Relaxed crystal structures

CsRa2Nb3O10 (P4/mmm), relaxed in r2SCAN:
{"group": "P4/mmm", "cell": {"a": 3.983, "c": 16.226}, "sites": [["Cs", "1a", 0, 0, 0], ["Ra", "2g", 0, 0, 0.3557], ["Nb", "1d", 0.5, 0.5, 0.5], ["Nb", "2h", 0.5, 0.5, 0.2032], ["O", "2e", 0, 0.5, 0.5], ["O", "2h", 0.5, 0.5, 0.0955], ["O", "2h", 0.5, 0.5, 0.3785], ["O", "4i", 0, 0.5, 0.228]]}

CsBaBiTeO6 (P4/nmm), relaxed in r2SCAN:
{"group": "P4/nmm", "origin": 2, "cell": {"a": 6.02, "c": 8.916}, "sites": [["Cs", "2a", 0.75, 0.25, 0], ["Ba", "2b", 0.75, 0.25, 0.5], ["Te", "2c", 0.25, 0.25, 0.2697], ["Bi", "2c", 0.25, 0.25, 0.7409], ["O", "2c", 0.25, 0.25, 0.0604], ["O", "2c", 0.25, 0.25, 0.5004], ["O", "8j", 0.4782, 0.4782, 0.2885]]}

Cs2PoTeO6 (Fm-3m), relaxed in r2SCAN:
{"group": "Fm-3m", "cell": {"a": 8.515}, "sites": [["Te", "4a", 0, 0, 0], ["Po", "4b", 0.5, 0.5, 0.5], ["Cs", "8c", 0.25, 0.25, 0.25], ["O", "24e", 0.232, 0, 0]]}

CsRaBiTeO6 (P42/mmc), relaxed in r2SCAN:
{"group": "P4_2/mmc", "cell": {"a": 6.105, "c": 8.619}, "sites": [["Te", "2c", 0, 0.5, 0], ["Bi", "2d", 0, 0.5, 0.5], ["Cs", "2e", 0, 0, 0.25], ["Ra", "2f", 0.5, 0.5, 0.25], ["O", "4i", 0, 0.5, 0.2266], ["O", "8q", 0.2367, 0.2824, 0]]}

CsRaBiTeO6 (P42/mmc), relaxed in PBEsol:
{"group": "P4_2/mmc", "cell": {"a": 6.083, "c": 8.587}, "sites": [["Te", "2c", 0, 0.5, 0], ["Bi", "2d", 0, 0.5, 0.5], ["Cs", "2e", 0, 0, 0.25], ["Ra", "2f", 0.5, 0.5, 0.25], ["O", "4i", 0, 0.5, 0.2283], ["O", "8q", 0.2391, 0.2815, 0]]}

Cs3KRa4Bi4Te4O24 (P-42m), relaxed in PBEsol:
{"group": "P-42m", "cell": {"a": 8.581, "c": 8.574}, "sites": [["K", "1a", 0, 0, 0], ["Cs", "1b", 0.5, 0.5, 0.5], ["Cs", "1c", 0, 0, 0.5], ["Cs", "1d", 0.5, 0.5, 0], ["Ra", "2e", 0.5, 0, 0], ["Ra", "2f", 0.5, 0, 0.5], ["Te", "4n", 0.2471, 0.2471, 0.2477], ["Bi", "4n", 0.2469, 0.2469, 0.7524], ["O", "4n", 0.243, 0.243, 0.0186], ["O", "4n", 0.2475, 0.2475, 0.4753], ["O", "8o", 0.0173, 0.2541, 0.2455], ["O", "8o", 0.4749, 0.2362, 0.2466]]}

CsRaBiTeO6 (R-3m), relaxed in PBEsol:
{"group": "R-3m", "cell": {"a": 6.082, "c": 29.807}, "sites": [["Bi", "3a", 0, 0, 0], ["Bi", "3b", 0, 0, 0.5], ["Te", "6c", 0, 0, 0.2492], ["Cs", "6c", 0, 0, 0.3739], ["Ra", "6c", 0, 0, 0.1245], ["O", "18h", 0.8234, 0.1766, 0.0491], ["O", "18h", 0.5183, 0.4817, 0.1249]]}

Cs3RbRa4Bi4Te4O24 (P-42m), relaxed in r2SCAN:
{"group": "P-42m", "cell": {"a": 8.627, "c": 8.609}, "sites": [["Rb", "1a", 0, 0, 0], ["Cs", "1b", 0.5, 0.5, 0.5], ["Cs", "1c", 0, 0, 0.5], ["Cs", "1d", 0.5, 0.5, 0], ["Ra", "2e", 0.5, 0, 0], ["Ra", "2f", 0.5, 0, 0.5], ["Te", "4n", 0.2472, 0.2472, 0.2478], ["Bi", "4n", 0.2445, 0.2445, 0.7537], ["O", "4n", 0.2438, 0.2438, 0.0198], ["O", "4n", 0.2463, 0.2463, 0.4731], ["O", "8o", 0.0181, 0.2531, 0.2453], ["O", "8o", 0.4718, 0.2358, 0.2466]]}

CsRaBiTeO6 (P4/nmm), relaxed in r2SCAN:
{"group": "P4/nmm", "origin": 2, "cell": {"a": 6.084, "c": 8.774}, "sites": [["Cs", "2a", 0.75, 0.25, 0], ["Ra", "2b", 0.75, 0.25, 0.5], ["Te", "2c", 0.25, 0.25, 0.2615], ["Bi", "2c", 0.25, 0.25, 0.7484], ["O", "2c", 0.25, 0.25, 0.0469], ["O", "2c", 0.25, 0.25, 0.4957], ["O", "8j", 0.4771, 0.4771, 0.2772]]}
